Relaxed surfaces of CaC6 (R-3m)

Miller indices refer to the conventional cell with roughly a = 4.3 Å, c = 13.3 Å. A slab's termination, or an adsorbate's site, needn't be the most stable one. Unless it was free, the lattice is the bulk crystal's, which may come from another functional.

A (0001) slab (18 C and 3 Ca atoms), relaxed in r2SCAN with the first 7 atoms held:
21
Lattice="4.3293 0 0 -2.1646 3.7493 0 0 0 26.1626" pbc="T T F"
Ca 0 2.5 11.967
C 1.443 0 14.196
C 2.887 0 14.196
C -0.721 1.249 14.196
C 0.721 1.249 14.196
C -1.443 2.5 14.196
C 1.443 2.5 14.196
Ca 0 0 7.496
C 1.443 0 9.741
C 2.886 0 9.741
C -0.722 1.249 9.741
C 0.722 1.249 9.741
C -1.443 2.5 9.741
C 1.443 2.5 9.741
Ca 2.165 1.25 16.408
C 1.444 0.001 18.696
C 2.886 0.001 18.696
C 0.722 1.25 18.696
C 3.607 1.25 18.696
C 1.443 2.499 18.696
C 2.886 2.499 18.696
